Relaxed structures from a DFT study of an O vacancy near the interface of HfO2/SiO2 on Si(110)

They can include metastable forms and reference structures, such as a clean host or a free molecule. Learned potentials proposed many of the starting structures, and made any amorphous part.

A periodic cell (H4Hf34O129Si122, charge +2), relaxed in r2SCAN:
289
Lattice="10.8885 0 0 0 11.549 0 -0.6497 0.8591 35.8661" pbc="T T T"
Si 2.402 5.862 0.183
Si 8.017 6.009 0.248
Si 6.711 7.985 0.247
Si 6.756 3.967 0.313
Si 1.192 7.921 0.317
Si 2.543 9.884 0.263
Si 7.915 10.04 0.338
Si 6.506 0.376 0.519
Si 2.587 2.146 0.468
Si 8.098 2.062 0.522
Si 1.106 3.951 0.534
Si 1.23 0.243 0.56
Si 3.933 5.973 2.08
Si 5.311 7.917 2.177
Si 3.897 9.811 2.222
Si 5.359 4.078 2.25
Si 9.332 5.988 2.251
Si 10.722 7.923 2.272
Si 9.327 9.858 2.268
Si 5.187 0.217 2.396
Si 10.75 0.185 2.439
Si 9.425 2.114 2.423
Si 3.938 2.192 2.368
Si 10.69 4.066 2.439
Si 2.592 5.996 4.111
Si 6.641 0.196 4.242
Si 6.66 4.084 4.214
Si 8.01 6.005 4.198
Si 1.19 7.901 4.199
Si 6.619 7.901 4.158
Si 2.566 9.805 4.19
Si 7.993 9.817 4.211
Si 1.246 0.198 4.289
Si 7.981 2.131 4.265
Si 2.544 2.169 4.26
Si 1.207 4.1 4.298
Si 5.278 0.209 6.149
Si 5.285 4.075 6.127
Si 3.915 5.99 6.093
Si 9.362 5.999 6.132
Si 5.28 7.902 6.094
Si 10.743 7.904 6.143
Si 3.934 9.824 6.122
Si 9.363 9.822 6.142
Si 10.725 0.205 6.153
Si 3.934 2.148 6.154
Si 9.37 2.141 6.179
Si 10.725 4.079 6.215
Si 1.229 0.206 8.027
Si 7.99 5.995 8.041
Si 6.612 7.901 8.027
Si 6.634 0.216 8.068
Si 2.576 2.143 8.076
Si 8.001 2.143 8.105
Si 1.213 4.062 8.138
Si 6.639 4.064 8.057
Si 2.581 5.976 8.069
Si 1.231 7.913 8.057
Si 2.585 9.834 8.064
Si 7.977 9.821 8.063
Si 9.414 6.007 9.911
Si 10.699 11.743 9.87
Si 9.406 2.136 10.015
Si 3.898 2.151 10.029
Si 5.313 4.041 10.008
Si 3.92 5.944 10.036
Si -0.138 7.928 9.963
Si 5.251 7.897 9.954
Si 3.916 9.84 10.03
Si 9.355 9.829 9.976
Si 5.272 11.767 9.987
Si -0.16 4.084 10.07
Si 6.855 4.034 11.819
Si 8.095 6.007 11.812
Si 6.706 7.886 11.785
Si 1.126 11.752 11.755
Si 2.378 2.184 11.867
Si 1.247 7.881 11.868
Si 8.032 9.835 11.94
Si 6.672 11.784 11.869
Si 8.114 2.071 11.987
Si 2.549 5.953 11.997
Si 2.518 9.859 11.965
Si 1.035 4.083 12.128
Si 5.154 0.441 13.625
Si 3.835 2.348 13.627
Si 5.378 4.106 13.552
Si 5.376 8.012 13.675
Si 4.091 9.929 13.737
Si -0.121 11.722 13.71
Si 4.067 6.012 13.818
Si 9.293 6.012 13.821
Si -0.068 7.803 13.773
Si 9.493 9.705 13.833
Si 9.232 1.913 14.115
Si 10.458 4.005 14.154
O 1.247 11.842 14.696
H 5.857 0.69 14.889
H 8.309 6.234 14.921
O 6.344 8.351 14.972
O 3.295 2.782 15.175
O 5.645 3.966 15.235
O 0.866 7.842 15.174
O 3.508 5.489 15.328
O 8.758 9.375 15.295
O 8.235 1.493 15.411
O 3.833 9.713 15.376
O 0.284 4.232 15.676
Si 4.116 4.045 15.855
Si 7.277 9.24 15.921
O 6.834 10.787 16.179
Si 1.263 11.538 16.264
O 0.422 10.166 16.462
Si 7.595 0.609 16.619
Si 0.932 8.632 16.563
Si 3.445 9.908 16.899
O 0.521 1.168 17.032
O 2.701 11.352 16.98
Si -0.088 4.51 17.201
O 2.416 8.681 17.225
O 7.207 8.468 17.343
O 9.447 5.402 17.384
O 6.516 1.439 17.548
O 4.066 3.941 17.468
O -0.052 7.985 17.655
O 8.776 11.704 17.659
O 1.115 5.245 18.028
O 10.444 3.196 18.081
O 4.54 9.896 18.112
Si 0.487 1.941 18.413
Si 8.667 5.759 18.721
O 7.068 5.852 18.689
O 1.951 2.324 19.047
Si 6.508 1.804 19.125
Hf 6.853 7.937 19.146
O 8.982 7.338 19.179
Si 10.489 8.006 19.2
Hf 3.638 3.713 19.343
O 7.315 3.153 19.409
Hf 9.131 11.159 19.474
Si 1.276 5.575 19.621
Si 4.208 9.444 19.644
O -0.096 1.03 19.668
O 4.76 7.87 19.677
O 5.003 2.068 19.803
O 2.863 5.61 19.9
O 10.373 9.448 19.941
O 7.697 9.632 19.862
O 7.25 0.611 19.992
O 0.598 7.011 19.996
O 9.015 5.002 20.12
O 2.709 9.764 20.12
O 0.612 4.399 20.516
O 5.016 4.745 20.551
Hf 7.006 4.589 20.721
O 5.181 10.087 20.775
O 6.682 6.734 21.036
Hf 1.626 1.494 21.077
O 2.993 2.988 21.198
Hf 4.452 6.598 21.391
O 9.034 11.266 21.536
Hf 6.893 10.731 21.557
O 3.196 12.05 21.791
Hf 10.104 4.654 21.922
Hf 4.587 2.133 21.992
O 0.742 11.216 21.978
O 6.374 3.119 22.135
O 9.557 7.388 22.084
O 3.154 7.987 22.088
Hf 9.964 9.377 22.149
Hf 2.508 10.009 22.104
O 7.77 9.153 22.543
O 9.488 2.786 22.604
O 8.065 5.001 22.577
O 5.688 12.028 22.603
O 3.286 5.579 22.836
Hf 7.743 7.109 22.812
O 1.048 2.131 22.882
O 0.938 8.791 22.855
O 0.475 5.556 23.034
Hf 10.211 0.786 23.191
O 5.598 7.155 23.197
Hf 1.718 7.018 23.444
Hf 7.673 2.755 23.627
O 3.809 10.029 23.739
O 3.79 3.002 23.822
O 9.802 10.388 23.848
O 8.3 0.875 23.928
Hf 4.842 8.455 24.545
Hf 5.021 11.631 24.548
Hf 3.724 4.877 24.617
O 6.321 10.088 24.559
O 6.054 1.89 24.719
Hf 1.894 2.232 24.792
O 8.345 6.856 24.823
O 3.259 7.165 24.847
O 0.208 1.035 25.011
O 3.172 0.751 25.243
O 1.956 4.325 25.256
O 7.709 3.777 25.354
O 0.647 6.856 25.366
Hf 8.332 10.536 25.356
O 5.782 6.88 25.894
O 9.944 9.387 26.096
Hf 7.283 5.59 26.182
Hf 9.833 7.498 26.158
O 4.621 9.189 26.529
O 8.842 12.012 26.494
O 5.364 11.813 26.616
Hf 6.324 2.373 26.677
O 3.745 5.434 26.672
O 1.58 2.019 26.881
Hf 1.615 5.768 26.938
O 7.429 9.644 26.942
O 4.339 2.58 27.128
Hf -0.127 11.983 27.051
O 6.124 4.333 27.269
Hf 3.267 0.754 27.419
O 8.592 6.287 27.439
Hf 4.448 7.331 27.439
O 1.754 10.821 27.407
O 0.078 4.613 27.595
O 2.478 7.6 27.664
O 0.014 7.297 27.947
Hf 5.854 10.156 27.887
Hf 1.122 9.068 28.317
Hf 4.325 4.172 28.438
O -0.444 1.692 28.472
O 6.794 1.867 28.485
O 2.395 4.549 28.518
O 10.357 10.396 28.512
Hf 0.996 2.991 28.738
O 5.43 8.465 28.884
O 4.894 6.035 28.988
O 4.342 11.404 28.962
Hf 9.789 5.663 29.08
O 2.639 1.79 29.224
O 7.936 11.349 29.397
O 8.242 4.638 29.743
Si 9.355 10.626 29.783
Si 7.281 1.222 29.876
O 1.682 8.98 30.127
O 0.182 4.337 30.152
O 4.645 3.269 30.287
O 8.869 9.197 30.258
Hf 4.102 1.096 30.586
O 8.348 2.186 30.583
O 9.764 6.857 30.619
Hf 5.339 7.161 30.642
O 6.035 0.914 30.846
O 10.207 11.455 30.852
Si 8.154 3.721 31.08
O 7.195 7.392 31.126
Si 8.712 7.924 31.227
O 3.979 8.383 31.29
O 0.386 2.264 31.547
Si 2.39 8.443 31.515
Si 0.041 3.853 31.728
Si 5.152 3.999 31.711
O 4.775 5.546 31.671
O 6.754 3.862 31.851
O 1.82 6.973 31.87
Si -0.298 0.861 32.09
O 9.374 4.065 32.106
O 3.27 11.709 32.072
O 1.093 4.613 32.672
O 9.01 8.412 32.727
O 2.035 9.436 32.718
O 4.394 3.041 32.788
O 9.251 1.155 32.922
O 0.816 11.695 32.981
Si 2.255 10.987 33.127
Si 1.276 6.171 33.17
O -0.209 6.634 33.565
Si 9.59 7.709 34.059
Si 4.348 3.034 34.441
Si 8.982 1.17 34.517
O 2.251 6.41 34.45
O 2.711 10.996 34.68
O 8.418 6.921 34.834
O 8.176 2.513 34.935
O 2.805 3.06 34.909
O 5.127 4.393 34.888
H 5.153 8.827 34.923
O 8.212 11.343 34.906
O 5.041 1.671 34.981
O -0.588 8.843 34.958
O -0.445 1.26 35.16
H -0.478 4.653 35.246

A periodic cell (H4Hf34O129Si122, charge +2), relaxed in r2SCAN:
289
Lattice="10.8885 0 0 0 11.549 0 -0.6497 0.8591 35.8661" pbc="T T T"
Si 2.396 5.893 0.188
Si 6.733 8.025 0.245
Si 6.767 4.004 0.311
Si 8.029 6.042 0.259
Si 1.187 7.958 0.287
Si 2.555 9.917 0.251
Si 7.936 10.088 0.32
Si 6.522 0.421 0.498
Si 8.116 2.105 0.54
Si 2.611 2.186 0.462
Si 1.112 3.978 0.545
Si 1.26 0.277 0.572
Si 3.945 6.005 2.078
Si 5.333 7.946 2.177
Si 3.917 9.836 2.212
Si 5.371 4.108 2.251
Si 9.346 6.019 2.26
Si 10.734 7.958 2.26
Si 9.339 9.895 2.263
Si 5.206 0.247 2.382
Si 10.763 0.222 2.442
Si 9.431 2.147 2.447
Si 3.953 2.221 2.369
Si 10.699 4.094 2.452
Si 2.608 6.023 4.114
Si 6.651 0.219 4.245
Si 6.673 4.111 4.219
Si 8.027 6.031 4.209
Si 1.204 7.929 4.193
Si 6.635 7.927 4.164
Si 2.586 9.831 4.19
Si 8.009 9.844 4.213
Si 1.261 0.222 4.294
Si 2.561 2.193 4.265
Si 7.99 2.155 4.286
Si 1.224 4.124 4.307
Si 5.302 4.095 6.136
Si 3.93 6.011 6.1
Si 9.381 6.018 6.144
Si 5.297 7.923 6.103
Si 10.761 7.925 6.146
Si 3.948 9.843 6.135
Si 9.378 9.841 6.148
Si 5.293 0.227 6.159
Si 10.744 0.222 6.164
Si 3.95 2.167 6.162
Si 9.387 2.158 6.196
Si 10.743 4.097 6.228
Si 1.245 0.217 8.044
Si 6.631 7.916 8.039
Si 6.65 0.228 8.084
Si 2.593 2.155 8.088
Si 8.021 2.152 8.124
Si 6.66 4.077 8.067
Si 2.598 5.99 8.077
Si 8.011 6.01 8.056
Si 1.246 7.929 8.068
Si 2.604 9.847 8.087
Si 7.997 9.835 8.076
Si 1.229 4.074 8.154
Si 9.431 6.017 9.932
Si -0.164 11.745 9.896
Si 9.424 2.137 10.039
Si 3.916 2.156 10.04
Si 5.333 4.045 10.017
Si 3.942 5.951 10.042
Si -0.118 7.94 9.981
Si 5.273 7.906 9.968
Si 9.37 9.838 9.996
Si 5.294 11.774 10.013
Si -0.146 4.089 10.09
Si 3.936 9.846 10.063
Si 6.874 4.032 11.831
Si 8.105 6.008 11.831
Si 6.722 7.895 11.804
Si 1.158 11.742 11.783
Si 2.399 2.182 11.88
Si 1.273 7.887 11.886
Si 6.683 11.785 11.909
Si 8.137 2.07 12.016
Si 2.565 5.953 11.995
Si 8.054 9.842 11.97
Si 2.562 9.856 12.024
Si 1.056 4.08 12.146
Si 3.85 2.341 13.645
Si 5.392 4.1 13.559
Si 5.169 0.435 13.684
Si 5.401 7.994 13.705
Si -0.075 11.716 13.747
Si 4.079 6.009 13.809
Si 9.308 5.996 13.835
Si -0.056 7.783 13.78
Si 4.121 9.912 13.845
Si 9.523 9.694 13.863
Si 9.267 1.902 14.144
Si 10.496 4.005 14.188
O 1.306 11.856 14.725
H 5.879 0.749 14.931
H 8.338 6.217 14.948
O 6.393 8.258 15
O 3.304 2.79 15.186
O 5.654 3.979 15.243
O 0.852 7.796 15.201
O 3.51 5.499 15.318
O 8.797 9.315 15.322
O 8.25 1.452 15.414
O 3.886 9.671 15.492
O 0.341 4.268 15.7
Si 4.122 4.061 15.854
Si 7.312 9.17 15.944
O 6.853 10.718 16.149
Si 1.295 11.526 16.291
O 0.436 10.162 16.416
Si 7.579 0.557 16.598
Si 0.895 8.621 16.568
O 0.52 1.144 17.048
Si 3.43 9.836 17.007
O 2.699 11.293 17.07
Si -0.005 4.536 17.234
O 2.36 8.63 17.271
O 9.568 5.476 17.447
O 7.229 8.422 17.382
O 6.45 1.347 17.495
O 4.061 3.981 17.466
O -0.149 8.057 17.657
O 8.738 11.691 17.681
O 10.454 3.217 18.071
O 1.224 5.225 18.081
O 4.481 9.753 18.263
Si 0.445 1.93 18.42
O 7.139 5.799 18.691
Si 8.739 5.744 18.774
O 1.906 2.344 19.05
Si 6.447 1.739 19.065
Hf 6.868 7.865 19.179
Si 10.474 8.049 19.214
O 7.307 3.075 19.284
Hf 3.59 3.748 19.324
O 8.997 7.322 19.287
Hf 8.977 11.16 19.522
O -0.145 1.034 19.678
O 4.935 2.056 19.698
Si 1.346 5.654 19.662
Si 4.221 9.239 19.795
O 4.873 7.728 19.855
O 7.582 9.627 19.88
O 7.122 0.558 20.004
O 2.913 5.623 20.018
O 0.658 7.098 19.955
O 10.297 9.464 19.995
O 9.061 4.96 20.164
O 2.689 9.37 20.273
O 0.623 4.527 20.57
O 5.054 4.613 20.554
Hf 7.075 4.462 20.655
Hf 1.583 1.518 21.047
O 5.088 9.994 20.956
O 6.748 6.532 21.105
O 2.939 3.012 21.211
O 3.132 11.98 21.516
O 8.948 11.312 21.584
Hf 4.664 6.361 21.716
Hf 6.824 10.635 21.72
Hf 4.634 2.178 21.842
O 6.507 3.011 22.01
Hf 10.249 4.927 22.026
O 0.67 11.147 21.994
Hf 2.5 10.069 22.108
O 9.765 7.158 22.204
Hf 10.013 9.382 22.173
O 7.971 8.991 22.34
O 5.643 0.578 22.54
O 9.614 2.907 22.59
O 3.308 7.692 22.56
O 8.125 4.966 22.667
Hf 7.829 7.056 22.835
O 1.041 1.993 22.918
O 0.97 8.839 22.976
O 0.893 5.508 23.111
O 5.807 7.449 23.137
Hf 10.135 0.833 23.162
O 4.626 4.993 23.372
Hf 7.811 3.026 23.55
O 3.814 10.2 23.661
O 3.747 2.23 23.767
Hf 1.65 7.161 23.797
O 9.58 10.417 23.817
O 8.254 1.108 24.021
O 6.425 10.27 24.081
Hf 4.703 8.509 24.381
Hf 4.99 11.869 24.455
O 5.995 2.407 24.724
Hf 1.864 1.99 24.805
O 8.397 6.924 24.836
O 0.113 0.867 25.003
Hf 4.369 3.915 25.022
O 3.182 7.433 25.15
O 2.21 3.953 25.263
Hf 8.169 10.73 25.298
O 8.143 3.791 25.412
O 3.162 12.028 25.438
O 0.486 6.912 25.547
O 5.834 6.946 25.835
Hf 7.33 5.639 26.096
O 9.996 9.737 26.136
O 6.13 11.802 26.213
Hf 9.682 7.814 26.297
O 4.671 9.321 26.363
O 8.684 0.746 26.543
Hf 7.08 2.137 26.49
O 3.825 5.32 26.538
O 6.023 4.151 26.693
O 7.512 9.444 26.724
Hf 1.739 5.48 26.761
O 1.413 1.861 26.908
O 4.151 2.476 26.914
Hf -0.193 11.875 27.07
Hf 4.365 7.291 27.212
O 8.513 6.348 27.446
Hf 3.103 0.725 27.473
O 1.68 10.746 27.468
O 0.121 4.648 27.617
O 2.36 7.368 27.724
Hf 5.921 10.081 27.708
O -0.299 7.588 28.084
Hf 4.481 4.012 28.239
O 2.501 4.294 28.343
O 6.673 2.125 28.434
Hf 1.122 8.999 28.371
O -0.5 1.644 28.498
O 10.323 10.38 28.599
O 5.013 5.952 28.711
O 5.387 8.443 28.691
O 4.503 11.443 28.729
Hf 0.931 2.939 28.795
Hf 9.799 5.772 29.045
O 7.904 11.456 29.194
O 2.535 1.641 29.284
O 8.252 4.687 29.649
Si 7.24 1.315 29.742
Si 9.246 10.663 29.775
O 0.206 4.427 30.129
O 4.595 3.18 30.205
O 1.677 8.993 30.179
O 8.614 9.294 30.284
Hf 5.314 7.101 30.426
Hf 4.129 1.051 30.51
O 8.319 2.234 30.489
O 9.685 6.938 30.612
O 6.058 0.909 30.751
O 10.038 11.487 30.884
Si 8.131 3.772 30.986
O 7.107 7.359 31.082
Si 8.597 7.967 31.215
O 4.001 8.326 31.168
O 0.35 2.308 31.427
O 4.68 5.512 31.445
Si 2.437 8.426 31.517
Si 5.099 3.985 31.594
Si 0.013 3.904 31.684
O 6.71 3.908 31.719
O 1.845 6.97 31.886
Si -0.314 0.908 32.042
O 9.337 4.106 32.031
O 3.339 11.707 32.039
O 1.046 4.622 32.681
O 8.913 8.425 32.724
O 2.154 9.435 32.731
O 4.397 3.094 32.758
O 0.854 11.711 32.837
O 9.296 1.278 32.934
Si 2.289 11.01 33.085
Si 1.257 6.181 33.173
O -0.226 6.681 33.523
Si 9.568 7.742 34.035
Si 4.371 3.087 34.413
Si 9.03 1.227 34.528
O 2.227 6.41 34.457
O 2.684 11.075 34.652
O 2.832 3.109 34.904
O 5.153 4.441 34.871
O 8.435 6.939 34.851
O -0.588 8.88 34.919
H 5.169 8.86 34.926
O 8.239 11.404 34.892
O 5.071 1.724 34.953
O 8.248 2.571 34.98
O -0.381 1.252 35.139
H -0.468 4.693 35.253

A periodic cell (H4Hf34O129Si122), relaxed in r2SCAN:
289
Lattice="10.8885 0 0 0 11.549 0 -0.6497 0.8591 35.8661" pbc="T T T"
Si 2.394 5.851 0.16
Si 8.013 6.007 0.245
Si 2.534 9.873 0.241
Si 6.752 3.966 0.328
Si 1.179 7.912 0.308
Si 6.7 7.98 0.25
Si 7.898 10.039 0.334
Si 6.491 0.378 0.519
Si 2.575 2.136 0.462
Si 8.092 2.054 0.512
Si 1.096 3.942 0.528
Si 1.216 0.231 0.551
Si 3.92 5.964 2.072
Si 9.328 5.981 2.25
Si 5.297 7.911 2.175
Si 3.88 9.805 2.214
Si 5.351 4.073 2.26
Si 10.72 7.916 2.273
Si 9.322 9.851 2.263
Si 5.175 0.209 2.396
Si 10.752 0.173 2.442
Si 9.425 2.103 2.413
Si 3.927 2.184 2.366
Si 10.686 4.058 2.436
Si 2.586 5.988 4.107
Si 6.634 0.186 4.239
Si 6.655 4.075 4.218
Si 8.005 5.998 4.195
Si 1.183 7.893 4.202
Si 6.611 7.893 4.154
Si 2.562 9.796 4.191
Si 7.988 9.808 4.207
Si 1.24 0.188 4.294
Si 7.978 2.121 4.257
Si 2.538 2.161 4.259
Si 1.2 4.091 4.298
Si 5.276 0.2 6.148
Si 5.283 4.065 6.13
Si 3.909 5.98 6.09
Si 9.355 5.99 6.131
Si 5.276 7.892 6.093
Si 10.739 7.895 6.147
Si 3.93 9.814 6.123
Si 9.356 9.812 6.141
Si 10.72 0.194 6.155
Si 3.93 2.138 6.151
Si 9.364 2.131 6.176
Si 10.72 4.07 6.215
Si 1.224 0.194 8.029
Si 7.988 5.986 8.041
Si 6.607 7.891 8.028
Si 6.629 0.205 8.069
Si 2.573 2.132 8.073
Si 7.999 2.132 8.106
Si 1.208 4.051 8.138
Si 6.636 4.053 8.059
Si 2.578 5.965 8.067
Si 1.226 7.904 8.062
Si 2.583 9.823 8.067
Si 7.973 9.81 8.065
Si 9.412 5.997 9.91
Si 10.696 11.729 9.87
Si 3.893 2.139 10.025
Si 9.403 2.124 10.018
Si 5.311 4.029 10.008
Si 3.917 5.932 10.034
Si -0.139 7.919 9.972
Si 5.249 7.886 9.955
Si 3.911 9.828 10.036
Si 9.349 9.817 9.98
Si 5.271 11.754 9.99
Si -0.162 4.073 10.071
Si 6.856 4.02 11.815
Si 8.094 5.995 11.81
Si 6.705 7.875 11.784
Si 1.121 11.733 11.756
Si 2.366 2.17 11.853
Si 1.245 7.869 11.88
Si 6.673 11.771 11.872
Si 8.115 2.058 11.993
Si 2.547 5.941 11.992
Si 2.523 9.846 11.978
Si 8.036 9.821 11.951
Si 1.028 4.072 12.13
Si 5.369 4.096 13.536
Si 5.152 0.44 13.624
Si 3.826 2.34 13.604
Si 5.386 8.003 13.683
Si -0.123 11.711 13.713
Si 4.068 6.005 13.81
Si 9.289 5.997 13.819
Si -0.063 7.782 13.795
Si 4.104 9.923 13.755
Si 9.5 9.686 13.851
Si 9.23 1.896 14.129
Si 10.452 3.99 14.164
O 1.249 11.851 14.679
H 5.855 0.712 14.881
H 8.294 6.218 14.907
O 6.369 8.325 14.96
O 3.277 2.78 15.134
O 5.629 3.947 15.207
O 0.86 7.801 15.193
O 3.503 5.474 15.302
O 8.768 9.329 15.296
O 8.246 1.472 15.415
O 3.869 9.703 15.383
O 0.28 4.226 15.663
Si 4.102 4.028 15.852
Si 7.284 9.22 15.939
O 6.85 10.779 16.113
Si 1.263 11.531 16.252
O 0.441 10.145 16.4
Si 7.619 0.572 16.637
Si 0.941 8.616 16.58
Si 3.46 9.912 16.911
O 2.708 11.351 16.943
O 0.508 1.146 17.018
Si -0.1 4.499 17.201
O 2.434 8.677 17.207
O 4.05 3.914 17.441
O 9.435 5.388 17.355
O 7.201 8.479 17.357
O 6.533 1.397 17.541
O 8.794 11.636 17.649
O -0.034 8.006 17.687
O 10.437 3.168 18.046
O 1.096 5.248 18.003
O 4.55 9.926 18.109
Si 0.489 1.922 18.412
O 7.074 5.869 18.64
Si 8.665 5.749 18.708
O 1.952 2.301 19.018
Si 6.522 1.785 19.125
O 9.001 7.323 19.172
Hf 6.867 7.923 19.186
Si 10.501 7.992 19.242
O 7.332 3.144 19.348
Hf 3.675 3.699 19.359
Hf 9.134 11.123 19.507
Si 1.278 5.537 19.611
O -0.1 1.007 19.65
O 4.79 7.894 19.655
Si 4.244 9.472 19.659
O 5.017 2.049 19.767
O 2.862 5.571 19.863
O 7.729 9.607 19.893
O 7.27 0.595 19.986
O 0.606 6.974 20.001
O 10.398 9.432 19.977
O 9.02 4.978 20.09
O 2.747 9.8 20.121
O 0.6 4.353 20.475
O 5.048 4.765 20.492
Hf 7.021 4.539 20.721
O 5.241 10.1 20.764
O 6.717 6.703 21.015
Hf 1.634 1.468 21.079
O 3.014 2.963 21.157
Hf 4.506 6.623 21.416
O 9.05 11.27 21.544
Hf 6.922 10.749 21.621
O 3.196 12.036 21.805
Hf 10.121 4.649 21.921
Hf 4.595 2.126 22.032
O 3.097 7.949 22.004
O 0.746 11.201 21.991
O 6.415 3.045 22.058
O 9.562 7.41 22.106
Hf 2.503 9.991 22.132
Hf 9.999 9.404 22.23
O 8.095 4.996 22.537
O 7.82 9.191 22.612
O 5.663 12 22.621
O 9.479 2.843 22.658
O 1.046 2.163 22.839
O 3.468 5.561 22.816
Hf 7.737 7.1 22.82
O 0.961 8.771 22.932
O 0.564 5.514 22.987
O 5.617 7.423 23.096
Hf 10.188 0.853 23.228
Hf 1.797 6.972 23.441
Hf 7.623 2.86 23.71
O 3.768 2.937 23.765
O 3.785 10.015 23.757
O 8.271 0.939 23.889
O 9.837 10.466 23.896
Hf 3.984 4.896 24.606
Hf 4.891 8.495 24.621
O 6.299 10.124 24.613
Hf 4.974 11.659 24.575
O 6.067 1.843 24.741
Hf 1.924 2.317 24.76
O 8.327 6.727 24.757
O 3.332 7.139 24.822
O 0.206 1.149 25.013
O 3.135 0.776 25.261
O 2.092 4.285 25.341
O 0.689 6.803 25.34
Hf 8.301 10.534 25.385
O 7.886 3.578 25.587
Hf 7.119 5.453 26.023
O 5.833 7.083 25.98
O 9.734 9.208 26.018
Hf 9.796 7.329 26.101
O 8.903 12.006 26.471
O 4.537 9.27 26.608
O 5.276 11.85 26.643
Hf 6.337 2.407 26.679
O 3.844 5.481 26.702
O 1.586 2.043 26.896
Hf 1.704 5.733 26.86
O 7.374 9.821 27.037
Hf -0.096 12.063 27.048
O 4.334 2.618 27.165
O 8.562 6.184 27.34
Hf 3.248 0.8 27.413
O 6.193 4.34 27.412
O 1.737 10.84 27.388
Hf 4.468 7.38 27.485
O 0.108 4.646 27.562
O 2.467 7.61 27.617
O -0.048 7.344 27.943
Hf 5.765 10.231 27.93
Hf 1.106 9.051 28.268
Hf 4.354 4.219 28.437
O -0.438 1.735 28.498
O 6.793 1.784 28.474
O 2.416 4.591 28.518
O 10.359 10.429 28.467
Hf 1.011 3.046 28.7
Hf 9.747 5.677 28.973
O 5.401 8.526 28.958
O 4.292 11.453 29.011
O 4.869 6.088 29.059
O 2.624 1.846 29.263
O 7.982 11.363 29.518
O 8.219 4.668 29.75
Si 9.415 10.647 29.777
Si 7.284 1.234 29.897
O 0.156 4.344 30.13
O 1.689 8.98 30.089
O 4.656 3.319 30.313
O 8.991 9.203 30.269
Hf 4.087 1.156 30.587
O 8.333 2.222 30.604
O 9.75 6.812 30.596
Hf 5.339 7.223 30.665
O 6.024 0.956 30.864
O 10.306 11.457 30.851
Si 8.147 3.764 31.08
O 7.204 7.465 31.128
Si 8.748 7.917 31.191
O 3.963 8.417 31.363
Si 2.368 8.482 31.492
O 0.384 2.295 31.6
Si 0.026 3.884 31.697
Si 5.165 4.052 31.72
O 4.795 5.599 31.735
O 6.763 3.901 31.892
O 1.79 7.019 31.882
Si -0.279 0.88 32.089
O 9.37 4.092 32.119
O 3.263 11.76 32.101
O 1.09 4.636 32.654
O 9.043 8.387 32.713
O 1.972 9.485 32.684
O 4.401 3.084 32.804
O 9.244 1.125 32.914
Si 2.244 11.019 33.117
O 0.812 11.755 33.055
Si 1.278 6.181 33.156
O -0.19 6.622 33.639
Si 9.586 7.702 34.051
Si 4.339 3.049 34.435
O 2.264 6.399 34.449
Si 8.955 1.161 34.494
O 2.717 10.971 34.68
O 8.402 6.921 34.833
O 8.136 2.5 34.917
O 2.795 3.061 34.915
O 5.102 4.403 34.931
H 5.141 8.819 34.929
O 8.183 11.335 34.9
O 5.025 1.684 34.994
O -0.626 8.841 34.983
O -0.503 1.269 35.201
H -0.502 4.627 35.257
